Relaxed crystal structures

Hg3AsO4 (P21/c), relaxed in r2SCAN+rVV10:
{"group": "P2_1/c", "cell": {"a": 8.72, "b": 5.067, "c": 14.367, "beta": 122.45}, "sites": [["Hg", "4e", 0.04, 0.1547, 0.0802], ["Hg", "4e", 0.2795, 0.1645, 0.4651], ["Hg", "4e", 0.4419, 0.6686, 0.1223], ["As", "4e", 0.2332, 0.6439, 0.2753], ["O", "4e", 0.051, 0.5318, 0.1555], ["O", "4e", 0.2243, 0.5479, 0.3853], ["O", "4e", 0.235, 0.5236, 0.7709], ["O", "4e", 0.4262, 0.5279, 0.2855]]}

Hg3(BO3)2 (R-3c), relaxed in r2SCANh:
{"group": "R-3c", "cell": {"a": 8.92, "c": 13.3}, "sites": [["Hg", "18e", 0.3566, 0, 0.25], ["B", "12c", 0, 0, 0.1106], ["O", "36f", 0.1769, 0.076, 0.1105]]}

HgBO2 (P21/c), relaxed in r2SCAN+rVV10:
{"group": "P2_1/c", "cell": {"a": 3.577, "b": 4.374, "c": 14.082, "beta": 101.01}, "sites": [["Hg", "4e", 0.8557, 0.1959, 0.0493], ["B", "4e", 0.5579, 0.4608, 0.2082], ["O", "4e", 0.6654, 0.5597, 0.127], ["O", "4e", 0.5299, 0.1466, 0.2203]]}

HgB2O3 (P-1), relaxed in r2SCAN+rVV10:
{"group": "P-1", "cell": {"a": 4.36, "b": 4.363, "c": 19.34, "alpha": 92.62, "beta": 84.85, "gamma": 120}, "sites": [["Hg", "2i", 0.0533, 0.0005, 0.3754], ["Hg", "2i", 0.3502, 0.6669, 0.4598], ["B", "2i", 0.1208, 0.6688, 0.0748], ["B", "2i", 0.4521, 0.3316, 0.0748], ["B", "2i", 0.4262, 0.6686, 0.2247], ["B", "2i", 0.7584, 0.3332, 0.2247], ["O", "2i", 0.1647, 0.0001, 0.0751], ["O", "2i", 0.7877, 0.3782, 0.0746], ["O", "2i", 0.4097, 0.6221, 0.0746], ["O", "2i", 0.7116, 0.001, 0.2284], ["O", "2i", 0.0924, 0.6221, 0.2228], ["O", "2i", 0.4712, 0.3798, 0.2227]]}

Hg3B4O8 (P-1), relaxed in r2SCAN+rVV10:
{"group": "P-1", "cell": {"a": 3.433, "b": 4.308, "c": 13.125, "alpha": 81.05, "beta": 94.59, "gamma": 89.1}, "sites": [["Hg", "2i", 0.8484, 0.1666, 0.0596], ["Hg", "1g", 0, 0.5, 0.5], ["B", "2i", 0.4895, 0.3585, 0.2334], ["B", "2i", 0.3193, 0.8172, 0.3213], ["O", "2i", 0.6501, 0.4982, 0.1485], ["O", "2i", 0.4206, 0.0391, 0.2414], ["O", "2i", 0.3896, 0.505, 0.314], ["O", "2i", 0.151, 0.8854, 0.405]]}

Hg4B6O11 (C2), relaxed in r2SCAN+rVV10:
{"group": "C2", "cell": {"a": 34.813, "b": 4.363, "c": 3.501, "beta": 92.75}, "sites": [["Hg", "4c", 0.1286, 0.804, 0.3044], ["Hg", "4c", 0.1696, 0.1949, 0.9684], ["B", "4c", 0.0323, 0.0443, 0.8522], ["B", "4c", 0.0647, 0.5376, 0.6907], ["B", "4c", 0.2334, 0.4625, 0.5836], ["O", "2a", 0, 0.9214, 0], ["O", "4c", 0.0365, 0.3532, 0.8269], ["O", "4c", 0.0603, 0.8546, 0.7256], ["O", "4c", 0.097, 0.4393, 0.5325], ["O", "4c", 0.2012, 0.5617, 0.7418], ["O", "4c", 0.2378, 0.1478, 0.5403]]}

HgBO2 (P21/c), relaxed in r2SCAN+rVV10:
{"group": "P2_1/c", "cell": {"a": 5.745, "b": 4.324, "c": 9.64, "beta": 109.52}, "sites": [["Hg", "4e", 0.9069, 0.1857, 0.0699], ["B", "4e", 0.5839, 0.4319, 0.2171], ["O", "4e", 0.7481, 0.5429, 0.1578], ["O", "4e", 0.5627, 0.1137, 0.2281]]}

Hg6B8O15 (P2/c), relaxed in r2SCAN+rVV10:
{"group": "P2/c", "cell": {"a": 3.52, "b": 4.364, "c": 48.838, "beta": 95.08}, "sites": [["Hg", "4g", 0.3549, 0.8043, 0.3418], ["Hg", "4g", 0.0333, 0.1955, 0.3707], ["Hg", "4g", 0.1606, 0.6955, 0.4855], ["B", "4g", 0.8646, 0.0453, 0.273], ["B", "4g", 0.7162, 0.5387, 0.2961], ["B", "4g", 0.6733, 0.4623, 0.4162], ["B", "4g", 0.5204, 0.9623, 0.44], ["O", "2e", 0, 0.9225, 0.25], ["O", "4g", 0.8415, 0.3541, 0.2761], ["O", "4g", 0.7483, 0.8555, 0.293], ["O", "4g", 0.572, 0.4403, 0.3192], ["O", "4g", 0.8173, 0.5616, 0.3932], ["O", "4g", 0.6337, 0.1477, 0.4194], ["O", "4g", 0.56, 0.6477, 0.4368], ["O", "4g", 0.3761, 0.0616, 0.463]]}

Hg6B8O15 (Cmcm), relaxed in r2SCAN+rVV10:
{"group": "Cmcm", "cell": {"a": 5.729, "b": 4.337, "c": 58.221}, "sites": [["Hg", "8f", 0, 0.1885, 0.0169], ["Hg", "8f", 0, 0.3115, 0.1619], ["Hg", "8f", 0, 0.3114, 0.6281], ["B", "8f", 0, 0.0272, 0.2061], ["B", "8f", 0, 0.0276, 0.5839], ["B", "8f", 0, 0.468, 0.7286], ["B", "8f", 0, 0.4724, 0.0611], ["O", "4c", 0, 0.4074, 0.25], ["O", "8f", 0, 0.0732, 0.6842], ["O", "8f", 0, 0.0739, 0.1057], ["O", "8f", 0, 0.1558, 0.0646], ["O", "8f", 0, 0.1562, 0.7254], ["O", "8f", 0, 0.3442, 0.5804], ["O", "8f", 0, 0.3452, 0.2095], ["O", "8f", 0, 0.4261, 0.5392]]}

HgBO2 (Cmce), relaxed in r2SCAN+rVV10:
{"group": "Cmce", "cell": {"a": 5.697, "b": 4.338, "c": 16.888}, "sites": [["Hg", "8f", 0, 0.1881, 0.0584], ["B", "8f", 0, 0.4723, 0.2107], ["O", "8f", 0, 0.5736, 0.1353], ["O", "8f", 0, 0.1558, 0.2229]]}

Hg6B8O15 (C2/c), relaxed in r2SCAN+rVV10:
{"group": "I2/a", "cell": {"a": 46.22, "b": 4.335, "c": 9.582, "beta": 125.31}, "sites": [["Hg", "8f", 0.3421, 0.8225, -0.1515], ["Hg", "8f", 0.3691, 0.1908, -0.2541], ["Hg", "8f", 0.4866, 0.8133, 0.0508], ["B", "8f", 0.2721, 0.0824, -0.0361], ["B", "8f", 0.2954, 0.5768, -0.0696], ["B", "8f", 0.4401, 0.5652, 0.1326], ["B", "8f", 0.4159, 1.0652, 0.1646], ["O", "4e", 0.25, 0.9566, 0], ["O", "8f", 0.2741, 0.3939, -0.0469], ["O", "8f", 0.2925, 0.8947, -0.0614], ["O", "8f", 0.3192, 0.4679, -0.0956], ["O", "8f", 0.4191, 0.3828, 0.1584], ["O", "8f", 0.4369, -0.1172, 0.1391], ["O", "8f", 0.3922, 0.5456, -0.3096], ["O", "8f", 0.4637, 0.4551, 0.106]]}

Hg4B6O11 (Cm), relaxed in r2SCAN+rVV10:
{"group": "Cm", "cell": {"a": 4.335, "b": 41.29, "c": 3.573, "beta": 126.39}, "sites": [["Hg", "4b", 0.8115, 0.1241, 0], ["Hg", "4b", 0.2146, 0.1717, 0.0545], ["B", "4b", -0.0022, 0.0302, -0.0716], ["B", "4b", 0.494, 0.0619, -0.0695], ["B", "4b", 0.5289, 0.2339, 0.118], ["O", "2a", 0.8733, 0, -0.0712], ["O", "4b", 0.3079, 0.0347, -0.0755], ["O", "4b", 0.812, 0.0571, -0.0697], ["O", "4b", 0.397, 0.0927, -0.0625], ["O", "4b", 0.6278, 0.2031, 0.1126], ["O", "4b", 0.2135, 0.2389, 0.1207]]}
